Relaxed structures from a DFT study of gaseous RuOCl2; name: dichlorooxoruthenium

They can include metastable forms and fragments. An ion may have rearranged or come apart. Learned potentials proposed many of the starting structures.

The neutral form of RuOCl2 (2 Cl, 1 O and 1 Ru atoms, singlet), relaxed in ωB97X-D3(BJ):
4
pbc="F F F"
Ru 0.062 -0.224 0.041
O 0.479 -1.731 0.315
Cl -1.975 0.575 0.203
Cl 1.434 1.38 -0.559

The cation of RuOCl2 (2 Cl, 1 O and 1 Ru atoms, charge +1, doublet), relaxed in ωB97X-D3(BJ):
4
pbc="F F F"
Ru 0.052 -0.182 0.05
O 0.475 -1.649 0.458
Cl -1.933 0.541 0.128
Cl 1.406 1.291 -0.636

The anion of RuOCl2 (2 Cl, 1 O and 1 Ru atoms, charge -1, doublet), relaxed in ωB97X-D3(BJ):
4
pbc="F F F"
Ru 0.049 -0.162 0.086
O 0.464 -1.563 0.831
Cl -2.139 0.36 -0.344
Cl 1.625 1.364 -0.573
